Relaxed structures from a DFT study of the aqueous equilibrium [Ru(C6H6O7)(H2O)4]⁺ ⇌ [Ru(C6H5O7)(H2O)3] + H2O + H⁺; ligand, in any protonation state: citrate

They can include metastable forms and fragments. Learned potentials proposed many of the starting structures.

A dissolved species (6 C, 14 H, 11 O and 1 Ru atoms, charge +1, doublet), relaxed in B3LYP-D4 in a continuum of water:
32
pbc="F F F"
Ru -0.037 1.554 0.223
O -0.576 -0.149 -0.491
C -0.34 -1.37 0.167
C -0.602 -1.294 1.685
C 0.336 -0.381 2.468
O 0.646 0.774 1.975
O 0.761 -0.747 3.573
C 1.101 -1.891 -0.094
C 1.48 -1.792 -1.545
O 1.162 -2.858 -2.262
O 2.015 -0.807 -2.041
C -1.366 -2.373 -0.426
O -1.43 -3.542 -0.101
O -2.184 -1.841 -1.318
H -1.631 -0.929 1.838
H -0.542 -2.3 2.117
H 1.175 -2.931 0.25
H 1.804 -1.27 0.475
O -1.876 1.907 1.09
O 0.583 3.453 0.899
O 1.876 1.381 -0.567
O -0.766 2.46 -1.565
H 1.394 -2.72 -3.202
H -1.916 -0.89 -1.398
H -2.173 1.294 1.785
H -2.621 2.02 0.474
H 0.026 4.216 0.668
H 0.775 3.523 1.85
H 1.997 0.55 -1.116
H 2.084 2.119 -1.167
H -1.036 1.804 -2.231
H -0.118 3.03 -2.014

A dissolved species (6 C, 12 H, 10 O and 1 Ru atoms, charge +1, doublet), relaxed in B3LYP-D4 in a continuum of water:
29
pbc="F F F"
Ru -0.148 0.957 1.026
O -0.575 -0.716 0.17
C 0.213 -0.868 -1.006
C -0.379 -0.034 -2.156
C -0.571 1.424 -1.86
O -0.535 1.945 -0.733
O -0.833 2.156 -2.911
C 0.228 -2.35 -1.408
C 0.676 -3.307 -0.319
O 0.312 -3.009 0.924
O 1.302 -4.327 -0.551
C 1.648 -0.35 -0.681
O 1.678 0.52 0.282
O 2.637 -0.731 -1.3
H -1.381 -0.429 -2.4
H 0.23 -0.128 -3.067
H -0.803 -2.641 -1.675
H 0.857 -2.502 -2.293
O -2.116 1.284 1.725
O 0.422 2.767 1.932
O 0.24 -0.068 2.81
H -0.996 3.089 -2.661
H -0.164 -2.128 0.921
H -2.521 2.122 1.44
H -2.226 1.248 2.692
H 0.424 2.806 2.904
H 1.252 3.173 1.63
H 1.177 -0.293 2.944
H -0.048 0.386 3.621

A dissolved species (6 C, 16 H, 12 O and 1 Ru atoms, charge +1, doublet), relaxed in B3LYP-D4 in a continuum of water:
35
pbc="F F F"
Ru -1.646 0.713 1.84
O 1.533 0.952 -1.295
C 0.83 -0.261 -1.568
C 0.218 -0.208 -2.99
C 1.178 0.167 -4.105
O 2.062 1.125 -3.842
O 1.125 -0.331 -5.216
C 1.818 -1.423 -1.44
C 2.39 -1.602 -0.056
O 3.54 -2.268 -0.068
O 1.867 -1.222 0.979
C -0.341 -0.423 -0.578
O -0.582 0.631 0.116
O -0.962 -1.493 -0.533
H -0.57 0.564 -2.999
H -0.248 -1.168 -3.241
H 1.318 -2.369 -1.703
H 2.645 -1.294 -2.154
O -2.481 0.823 3.752
O -3.235 1.402 1.012
O 0.131 -0.01 2.788
O -0.989 2.706 2.086
O -2.379 -1.239 1.629
H 0.937 1.526 -0.778
H 2.002 1.372 -2.879
H 3.854 -2.412 0.846
H -2.677 1.722 4.07
H -3.291 0.301 3.891
H -3.723 0.696 0.556
H 0.741 -0.478 2.173
H 0.664 0.678 3.219
H -1.588 3.344 1.657
H -0.113 2.877 1.698
H -2.093 -1.833 2.343
H -1.936 -1.566 0.791

A dissolved species (6 C, 14 H, 11 O and 1 Ru atoms, charge +1, doublet), relaxed in B3LYP-D4 in a continuum of water:
32
pbc="F F F"
Ru -0.081 1.555 0.239
O -0.616 -0.16 -0.457
C -0.363 -1.374 0.205
C -0.612 -1.293 1.724
C 0.319 -0.363 2.495
O 0.617 0.79 1.992
O 0.753 -0.716 3.602
C 1.081 -1.886 -0.063
C 1.451 -1.789 -1.517
O 1.134 -2.858 -2.23
O 1.978 -0.802 -2.018
C -1.385 -2.39 -0.373
O -1.435 -3.557 -0.043
O -2.216 -1.868 -1.26
H -1.645 -0.942 1.887
H -0.535 -2.295 2.161
H 1.164 -2.924 0.282
H 1.784 -1.259 0.5
O -1.923 1.897 1.106
O 0.482 3.468 0.925
O 1.831 1.385 -0.549
O -0.824 2.445 -1.548
H 1.361 -2.721 -3.171
H -1.955 -0.915 -1.345
H -2.288 1.208 1.689
H -2.634 2.154 0.492
H 1.295 3.517 1.457
H 0.527 4.188 0.274
H 1.956 0.551 -1.095
H 2.039 2.121 -1.151
H -1.062 1.785 -2.223
H -0.2 3.048 -1.987

A dissolved species (6 C, 14 H, 11 O and 1 Ru atoms, charge +1, doublet), relaxed in B3LYP-D4 in a continuum of water:
32
pbc="F F F"
Ru 0.16 -1.354 -1.033
O 0.79 0.295 -0.29
C -0.06 0.921 0.658
C -0.592 2.28 0.089
C -1.963 2.278 -0.533
O -2.36 1.49 -1.385
O -2.738 3.255 -0.086
C 0.762 1.282 1.907
C 1.353 0.145 2.694
O 1.05 -1.037 2.601
O 2.241 0.57 3.585
C -1.249 -0.007 1.016
O -1.349 -1.086 0.316
O -2.053 0.319 1.895
H -0.58 3.049 0.868
H 0.114 2.591 -0.697
H 0.133 1.841 2.619
H 1.575 1.965 1.615
O -0.528 -3.208 -1.83
O 1.782 -1.524 -2.418
O -0.944 -0.397 -2.475
O 1.15 -2.475 0.389
H -0.2 -3.447 -2.713
H 2.301 -2.341 -2.32
H 2.089 -2.637 0.194
H -1.481 0.365 -2.098
H 2.425 -0.799 -2.332
H 1.114 -2.009 1.266
H -3.6 3.238 -0.547
H -0.423 -0.049 -3.218
H -1.491 -3.332 -1.852
H 2.574 -0.183 4.112

A dissolved species (6 C, 14 H, 11 O and 1 Ru atoms, charge +1, doublet), relaxed in B3LYP-D4 in a continuum of water:
32
pbc="F F F"
Ru 0.191 -1.402 -1.007
O 0.767 0.278 -0.286
C -0.088 0.877 0.675
C -0.651 2.228 0.128
C -1.996 2.204 -0.55
O -2.365 1.391 -1.391
O -2.781 3.2 -0.167
C 0.738 1.248 1.921
C 1.349 0.115 2.705
O 1.029 -1.061 2.62
O 2.27 0.449 3.605
C -1.254 -0.078 1.034
O -1.326 -1.164 0.341
O -2.069 0.233 1.908
H -0.699 2.973 0.93
H 0.073 2.597 -0.616
H 0.104 1.795 2.639
H 1.536 1.945 1.619
O -0.44 -3.285 -1.784
O 1.815 -1.539 -2.394
O -0.945 -0.498 -2.457
O 1.221 -2.486 0.415
H -0.129 -3.509 -2.678
H 2.376 -2.324 -2.268
H 1.161 -2.031 1.296
H -1.485 0.264 -2.085
H 2.42 -0.78 -2.339
H 2.167 -2.607 0.223
H -3.623 3.174 -0.663
H -0.434 -0.157 -3.21
H -1.397 -3.452 -1.777
H 2.464 1.403 3.612

A dissolved species (6 C, 14 H, 11 O and 1 Ru atoms, charge +1, doublet), relaxed in B3LYP-D4 in a continuum of water:
32
pbc="F F F"
Ru 0.214 -1.379 -0.915
O 0.671 0.353 -0.22
C -0.216 0.902 0.743
C -0.769 2.269 0.269
C -1.964 2.29 -0.646
O -2.293 1.422 -1.445
O -2.666 3.409 -0.521
C 0.583 1.215 2.032
C 1.324 0.026 2.584
O 0.791 -1.056 2.788
O 2.613 0.167 2.868
C -1.382 -0.08 1.031
O -1.368 -1.182 0.359
O -2.268 0.22 1.836
H -1.016 2.895 1.136
H 0.046 2.787 -0.265
H -0.112 1.551 2.818
H 1.276 2.041 1.822
O -0.322 -3.284 -1.71
O 1.895 -1.457 -2.237
O -0.902 -0.538 -2.414
O 1.225 -2.46 0.529
H -0.025 -3.469 -2.617
H 2.432 -2.264 -2.154
H 2.188 -2.513 0.406
H -1.439 0.235 -2.066
H 2.515 -0.721 -2.096
H 1.072 -2.133 1.447
H -3.401 3.416 -1.166
H -0.377 -0.214 -3.165
H -1.269 -3.502 -1.683
H 2.946 1.056 2.649

A dissolved species (6 C, 14 H, 11 O and 1 Ru atoms, charge +1, doublet), relaxed in B3LYP-D4 in a continuum of water:
32
pbc="F F F"
Ru 0.321 -1.21 -1.13
O 0.801 0.438 -0.283
C -0.124 0.947 0.664
C -0.792 2.255 0.115
C -2.183 2.129 -0.448
O -2.527 1.339 -1.321
O -3.039 2.993 0.076
C 0.641 1.355 1.934
C 1.34 0.255 2.685
O 1.168 -0.947 2.534
O 2.165 0.733 3.61
C -1.206 -0.116 0.982
O -1.19 -1.171 0.239
O -2.039 0.085 1.871
H -0.81 3.027 0.891
H -0.149 2.618 -0.702
H -0.052 1.821 2.654
H 1.381 2.127 1.676
O -0.185 -3.08 -1.999
O 1.943 -1.105 -2.522
O -0.91 -0.318 -2.503
O 1.55 -2.224 0.23
H -0.819 -3.639 -1.519
H 1.935 -1.797 -3.205
H 1.373 -3.18 0.27
H -1.535 0.348 -2.084
H 2.813 -1.179 -2.093
H 1.379 -1.864 1.138
H -3.915 2.895 -0.347
H -0.449 0.129 -3.232
H 0.541 -3.66 -2.286
H 2.574 -0.004 4.105

A dissolved species (6 C, 12 H, 10 O and 1 Ru atoms, charge +1, doublet), relaxed in B3LYP-D4 in a continuum of water:
29
pbc="F F F"
Ru 0.45 1.31 0.812
O -0.672 0.145 -0.469
C -0.363 -1.237 -0.129
C -0.752 -2.142 -1.3
C -0.13 -1.708 -2.603
O 0.119 -0.534 -2.86
O 0.089 -2.692 -3.454
C -1.181 -1.588 1.116
C -1.057 -0.722 2.369
O -1.58 -1.125 3.407
O -0.44 0.431 2.346
C 1.157 -1.327 0.176
O 1.695 -0.229 0.635
O 1.78 -2.367 0.021
H -1.845 -2.095 -1.441
H -0.492 -3.183 -1.075
H -2.247 -1.559 0.837
H -0.96 -2.624 1.41
O 1.427 2.272 -0.752
O 1.679 2.319 2.193
O -0.895 2.897 0.954
H -0.409 0.263 -1.424
H 0.441 -2.34 -4.296
H 1.603 3.225 -0.662
H 1.097 2.123 -1.655
H 2.412 2.817 1.79
H 1.208 2.955 2.76
H -1.611 2.92 0.295
H -0.521 3.795 0.999

A dissolved species (6 C, 12 H, 10 O and 1 Ru atoms, charge +1, doublet), relaxed in B3LYP-D4 in a continuum of water:
29
pbc="F F F"
Ru 0.432 1.312 0.816
O -0.668 0.136 -0.476
C -0.328 -1.242 -0.149
C -0.707 -2.147 -1.323
C -0.111 -1.689 -2.63
O 0.119 -0.509 -2.878
O 0.106 -2.661 -3.496
C -1.129 -1.622 1.099
C -1.013 -0.77 2.361
O -1.516 -1.198 3.399
O -0.425 0.397 2.347
C 1.197 -1.3 0.145
O 1.709 -0.197 0.62
O 1.844 -2.323 -0.029
H -1.802 -2.125 -1.452
H -0.419 -3.183 -1.109
H -2.197 -1.612 0.828
H -0.884 -2.657 1.378
O 1.385 2.308 -0.742
O 1.644 2.337 2.203
O -0.947 2.865 0.977
H -0.41 0.268 -1.431
H 0.439 -2.296 -4.34
H 1.587 3.252 -0.625
H 1.022 2.199 -1.638
H 2.169 3.065 1.826
H 1.147 2.728 2.943
H -0.595 3.768 1.066
H -1.651 2.896 0.307

A dissolved species (6 C, 12 H, 10 O and 1 Ru atoms, charge +1, doublet), relaxed in B3LYP-D4 in a continuum of water:
29
pbc="F F F"
Ru 0.436 1.303 0.827
O -0.676 0.138 -0.465
C -0.318 -1.242 -0.166
C -0.712 -2.133 -1.346
C -0.147 -1.649 -2.657
O 0.069 -0.464 -2.891
O 0.059 -2.606 -3.542
C -1.091 -1.65 1.092
C -0.962 -0.816 2.365
O -1.442 -1.265 3.405
O -0.385 0.358 2.359
C 1.213 -1.291 0.097
O 1.722 -0.193 0.587
O 1.867 -2.301 -0.112
H -1.81 -2.12 -1.452
H -0.411 -3.169 -1.153
H -2.164 -1.649 0.842
H -0.828 -2.685 1.351
O 1.356 2.331 -0.73
O 1.664 2.317 2.208
O -0.953 2.841 1.035
H -0.436 0.286 -1.422
H 0.371 -2.226 -4.388
H 1.543 3.277 -0.603
H 0.979 2.23 -1.621
H 2.118 3.1 1.849
H 1.188 2.63 2.998
H -1.641 2.91 0.35
H -0.608 3.739 1.186

A dissolved species (6 C, 14 H, 11 O and 1 Ru atoms, charge +1, doublet), relaxed in B3LYP-D4 in a continuum of water:
32
pbc="F F F"
Ru -0.988 -0.602 -1.246
O -0.143 -0.262 0.437
C 0.862 0.736 0.417
C 0.276 2.098 0.933
C -0.845 1.871 1.91
O -0.463 1.797 3.177
O -2.017 1.754 1.571
C 2.019 0.285 1.307
C 2.736 -0.957 0.846
O 2.512 -1.59 -0.177
O 3.706 -1.309 1.683
C 1.316 1.018 -1.036
O 0.5 0.605 -1.949
O 2.351 1.645 -1.272
H -0.154 2.653 0.09
H 1.071 2.7 1.389
H 1.648 0.102 2.328
H 2.774 1.081 1.392
O -2.273 1.037 -1.01
O -2.444 -1.932 -0.425
O -1.933 -0.959 -3.111
O 0.307 -2.175 -1.575
H -1.234 1.628 3.753
H 4.161 -2.108 1.352
H -2.239 1.384 -0.074
H -3.203 0.8 -1.167
H -3.363 -1.636 -0.544
H -2.337 -2.054 0.534
H -1.43 -0.726 -3.91
H -2.303 -1.845 -3.264
H 1.158 -2.003 -1.088
H -0.026 -3.036 -1.27

A dissolved species (6 C, 12 H, 10 O and 1 Ru atoms, charge +1, doublet), relaxed in B3LYP-D4 in a continuum of water:
29
pbc="F F F"
Ru -1.2 -0.83 -0.284
O 0.462 -0.409 0.59
C 0.893 0.892 0.205
C 1.546 0.843 -1.188
C 0.7 0.243 -2.273
O -0.329 -0.43 -2.101
O 1.154 0.448 -3.482
C 1.914 1.401 1.232
C 1.435 1.391 2.672
O 1.779 2.228 3.49
O 0.645 0.384 3.033
C -0.367 1.81 0.146
O -1.47 1.161 -0.068
O -0.294 3.028 0.277
H 2.455 0.219 -1.131
H 1.868 1.845 -1.51
H 2.243 2.416 0.978
H 2.797 0.741 1.19
O -0.829 -2.902 -0.489
O -2.131 -1.199 1.549
O -3.064 -1.171 -1.204
H 0.594 0.004 -4.151
H 0.454 -0.184 2.231
H -0.831 -3.408 0.342
H 0.011 -3.119 -0.93
H -1.985 -0.491 2.203
H -1.857 -2.023 1.989
H -3.2 -0.803 -2.094
H -3.394 -2.086 -1.223

A dissolved species (6 C, 14 H, 11 O and 1 Ru atoms, charge +1, doublet), relaxed in B3LYP-D4 in a continuum of water:
32
pbc="F F F"
Ru -0.255 -0.121 1.672
O 0.522 0.009 -0.072
C -0.4 0.183 -1.133
C -0.675 -1.191 -1.841
C 0.516 -2.104 -1.731
O 0.687 -2.874 -0.792
O 1.382 -2.002 -2.728
C 0.184 1.184 -2.129
C 0.398 2.573 -1.588
O 0.077 2.979 -0.479
O 0.972 3.371 -2.482
C -1.776 0.634 -0.585
O -2.642 1.095 -1.332
O -1.952 0.426 0.679
H -0.94 -1.026 -2.892
H -1.506 -1.702 -1.339
H 1.151 0.811 -2.501
H -0.47 1.279 -3.01
O -1.127 -0.228 3.603
O 1.603 -0.583 2.62
O -0.692 -2.152 1.399
O 0.08 1.894 1.967
H 2.14 -2.601 -2.581
H 1.084 4.267 -2.108
H -0.607 -0.633 4.318
H -2.024 -0.599 3.666
H 2.305 -0.794 1.98
H 1.568 -1.345 3.223
H -0.225 -2.512 0.591
H -0.379 -2.697 2.142
H 0.937 2.1 2.378
H 0.064 2.358 1.087

A dissolved species (6 C, 14 H, 11 O and 1 Ru atoms, charge +1, doublet), relaxed in B3LYP-D4 in a continuum of water:
32
pbc="F F F"
Ru -0.708 1.26 -0.792
O 0.442 0.169 0.277
C 0.092 -1.205 0.344
C 1.024 -2.028 -0.606
C 2.408 -1.433 -0.631
O 2.595 -0.625 -1.689
O 3.276 -1.628 0.197
C 0.251 -1.69 1.786
C -0.683 -1.073 2.792
O -1.562 -0.252 2.566
O -0.473 -1.547 4.015
C -1.343 -1.427 -0.191
O -1.834 -0.44 -0.867
O -1.927 -2.499 -0.019
H 0.618 -2.012 -1.624
H 1.087 -3.067 -0.261
H 0.107 -2.78 1.841
H 1.282 -1.5 2.124
O 0.528 3.001 -0.645
O -1.799 1.779 0.874
O 0.301 0.729 -2.558
O -1.997 2.465 -1.966
H 3.481 -0.215 -1.657
H -1.099 -1.138 4.645
H 0.173 3.685 -0.052
H 1.416 2.802 -0.303
H -1.469 2.57 1.334
H -1.765 1.03 1.532
H 1.144 0.256 -2.364
H 0.558 1.511 -3.076
H -2.499 2.024 -2.672
H -1.625 3.277 -2.352

A dissolved species with 12 outer waters (6 C, 36 H, 22 O and 1 Ru atoms, charge +1, doublet), relaxed in B3LYP-D4 in a continuum of water:
65
pbc="F F F"
Ru -0.485 -0.185 0.105
O -1.186 -1.693 -0.93
C -0.577 -1.688 -2.215
C -1.258 -0.656 -3.131
C -1.293 0.751 -2.599
O -0.946 1.079 -1.447
O -1.748 1.647 -3.418
C -0.705 -3.09 -2.835
C -0.217 -4.22 -1.948
O -0.432 -4.073 -0.644
O 0.305 -5.233 -2.381
C 0.922 -1.293 -2.039
O 1.189 -0.722 -0.912
O 1.756 -1.483 -2.926
H -2.307 -0.958 -3.286
H -0.785 -0.636 -4.125
H -1.775 -3.282 -3.024
H -0.181 -3.14 -3.796
O -2.267 0.306 1.038
O 0.549 1.342 1.069
O -0.09 -1.475 1.709
H -1.876 2.55 -2.93
H -0.818 -3.144 -0.483
H -2.654 1.182 0.768
H -2.171 0.277 2.027
H 1.09 1.082 1.878
H 1.173 1.79 0.424
H 0.896 -1.608 1.781
H -0.41 -1.063 2.546
O 0.012 4.503 -0.707
H -0.314 4.32 0.201
H 0.736 3.849 -0.833
O 3.511 -4.109 1.478
H 2.667 -4.627 1.45
H 3.934 -4.357 2.315
O 2.05 2.569 -0.737
H 2.861 2.964 -0.384
H 2.339 2.023 -1.515
O -1.48 -0.035 3.572
H -2.043 -0.455 4.238
H -1.237 0.859 3.936
O 2.883 1.158 -2.927
H 2.658 0.204 -2.937
H 3.848 1.191 -3.015
O 2.557 -1.582 1.462
H 2.441 -1.342 0.523
H 2.96 -2.49 1.476
O -1.006 3.514 1.784
H -0.476 2.721 1.54
H -1.889 3.325 1.396
O -0.834 2.476 4.346
H -1.456 2.871 4.976
H -0.972 2.966 3.5
O -3.23 2.699 0.292
H -4.17 2.899 0.413
H -2.978 3.068 -0.586
O 1.095 -5.387 1.357
H 1.146 -6.324 1.116
H 0.561 -4.974 0.647
O 2.108 0.618 3.057
H 2.414 -0.215 2.631
H 1.616 0.335 3.843
O -2.154 3.772 -2.061
H -2.545 4.537 -2.512
H -1.313 4.096 -1.615

A dissolved species with 12 outer waters (6 C, 38 H, 23 O and 1 Ru atoms, charge +1, doublet), relaxed in B3LYP-D4 in a continuum of water:
68
pbc="F F F"
Ru 0.073 -0.365 -0.143
O 0.41 1.338 0.739
C -0.632 1.891 1.518
C -1.065 3.284 0.958
C -2.173 3.285 -0.065
O -2.143 2.619 -1.105
O -3.177 4.067 0.236
C -0.108 2.157 2.948
C 0.502 0.939 3.59
O -0.091 -0.134 3.687
O 1.725 1.123 4.038
C -1.851 0.935 1.531
O -1.749 -0.124 0.793
O -2.865 1.222 2.171
H -1.367 3.939 1.782
H -0.172 3.722 0.485
H -0.946 2.485 3.583
H 0.631 2.967 2.908
O -0.262 -2.175 -1.173
O 2.017 -0.452 -1.004
O -0.671 0.569 -1.794
O 0.709 -1.482 1.465
H 0.237 -2.207 -2.038
H 2.45 -1.332 -0.837
H 1.698 -1.43 1.636
H -1.148 1.415 -1.581
H 2.579 0.197 -0.52
H 0.286 -1.188 2.301
H -3.934 4.041 -0.453
H -0.061 0.684 -2.579
H -1.22 -2.401 -1.388
H 2.121 0.273 4.402
O -2.747 -2.814 -1.739
H -2.881 -2.778 -2.699
H -3.314 -2.085 -1.365
O 1.056 -4.381 -0.088
H 0.8 -4.542 0.833
H 0.476 -3.645 -0.388
O 3.294 -1.207 1.979
H 3.378 -0.268 1.697
H 3.329 -1.207 2.959
O 1.091 -2.18 -3.494
H 2.042 -2.449 -3.375
H 0.734 -2.764 -4.181
O 3.264 -2.777 -0.327
H 2.522 -3.41 -0.165
H 3.479 -2.388 0.546
O 3.67 -2.871 -3.05
H 4.286 -2.194 -3.369
H 3.703 -2.807 -2.069
O -5.225 3.979 -1.352
H -5.141 3.089 -1.769
H -5.193 4.612 -2.086
O -4.084 -0.825 -0.525
H -4.256 -0.061 -1.12
H -3.301 -0.555 0.006
O 0.859 0.525 -3.94
H 1.732 0.933 -3.829
H 1.018 -0.448 -3.868
O 2.994 -1.088 4.775
H 3.738 -0.957 5.386
H 2.473 -1.815 5.154
O 3.065 1.291 0.828
H 3.564 2.116 0.745
H 2.11 1.536 0.935
O -4.426 1.458 -2.148
H -4.352 1.263 -3.095
H -3.561 1.852 -1.894
